Relaxed structures from a DFT study of the aqueous cleavage of the Si-N bond of Si(OH)3-N(SiH3)2 (a cluster model of silicon nitride) by H3PO4; 3 further explicit waters

They can include metastable forms and fragments. Learned potentials proposed many of the starting structures.

The reactants' complex (18 H, 1 N, 10 O, 1 P and 3 Si atoms, singlet), relaxed in B3LYP-D4 in a continuum of water:
33
pbc="F F F"
O 1.7 -0.277 1.11
Si 0.533 -0.977 0.159
O -0.862 -0.339 0.735
O 0.795 -0.668 -1.417
N 0.496 -2.681 0.293
Si 0.621 -3.698 -1.127
Si 0.298 -3.455 1.85
O 0.346 4.417 1.898
P 0.54 3.044 1.106
O 1.297 3.361 -0.146
O -0.802 2.35 0.919
O 1.408 2.19 2.133
O -1.825 2.192 -1.394
O -2.858 -0.148 -1.172
O 0.601 1.898 -2.257
H 2.63 -0.452 0.898
H -0.875 0.642 0.9
H 0.764 0.261 -1.762
H 1.923 -3.533 -1.814
H -0.473 -3.435 -2.092
H 0.509 -5.097 -0.642
H 0.24 -2.403 2.891
H -0.952 -4.254 1.888
H 1.437 -4.364 2.131
H -0.21 4.35 2.693
H 1.563 1.255 1.823
H -1.468 2.334 -0.43
H -0.969 2.072 -1.925
H -2.303 1.283 -1.375
H -2.278 -0.404 -0.417
H -3.763 -0.156 -0.822
H 0.967 2.485 -1.535
H 0.97 2.208 -3.098

The products' complex (18 H, 1 N, 10 O, 1 P and 3 Si atoms, singlet), relaxed in B3LYP-D4 in a continuum of water:
33
pbc="F F F"
O -2.011 1.344 -0.926
Si -1.719 -0.142 -0.352
O -2.025 -1.169 -1.575
O -2.637 -0.547 0.937
N 2.521 0.001 -1.851
Si 1.307 1.086 -2.694
Si 2.442 -1.797 -2.177
O 0.894 -1.251 2.161
P 0.836 0.084 1.311
O 0.214 1.213 2.093
O 2.213 0.32 0.757
O -0.117 -0.265 0.066
O -0.72 3.22 0.484
O -1.43 -2.369 2.682
O -2.342 1.136 2.968
H -1.558 2.108 -0.467
H -2.002 -2.124 -1.416
H -2.647 0.086 1.715
H 0.149 0.232 -3.002
H 1.981 1.558 -3.919
H 0.997 2.181 -1.76
H 3.593 -2.39 -1.472
H 1.146 -2.245 -1.643
H 2.53 -1.954 -3.642
H 0.01 -1.674 2.403
H 3.473 0.341 -2.058
H 2.418 0.142 -0.78
H -0.295 2.595 1.124
H 0.015 3.588 -0.031
H -1.44 -3.297 2.4
H -1.993 -1.893 2.032
H -1.366 1.19 2.803
H -2.436 0.693 3.825

An intermediate (18 H, 1 N, 10 O, 1 P and 3 Si atoms, singlet), relaxed in B3LYP-D4 in a continuum of water:
33
pbc="F F F"
O 0.833 1.463 0.808
Si 0.14 -0.049 0.74
O -0.775 -0.606 1.986
O 0.735 -1.16 -0.323
N 1.776 -0.602 1.921
Si 3.204 -1.021 0.912
Si 2.099 0.573 3.239
O -3.748 0.435 -0.321
P -2.476 0.319 -1.08
O -2.459 1.395 -2.237
O -2.397 -1.112 -1.75
O -1.187 0.548 -0.274
O -0.153 1.477 -3.579
O -3.408 -0.034 2.309
O -0.054 -1.195 -2.965
H 0.319 2.158 0.373
H -1.74 -0.389 2.036
H 0.458 -1.152 -1.266
H 3.343 -0.05 -0.188
H 4.394 -0.895 1.795
H 3.108 -2.419 0.456
H 2.736 -0.176 4.349
H 3.048 1.58 2.723
H 0.846 1.185 3.715
H -3.648 0.131 1.362
H -1.6 1.467 -2.746
H -1.564 -1.265 -2.287
H -0.208 1.814 -4.488
H 0.541 2.004 -3.15
H 1.442 -1.474 2.353
H -3.892 -0.835 2.558
H 0.024 -0.292 -3.354
H 0.264 -1.825 -3.628
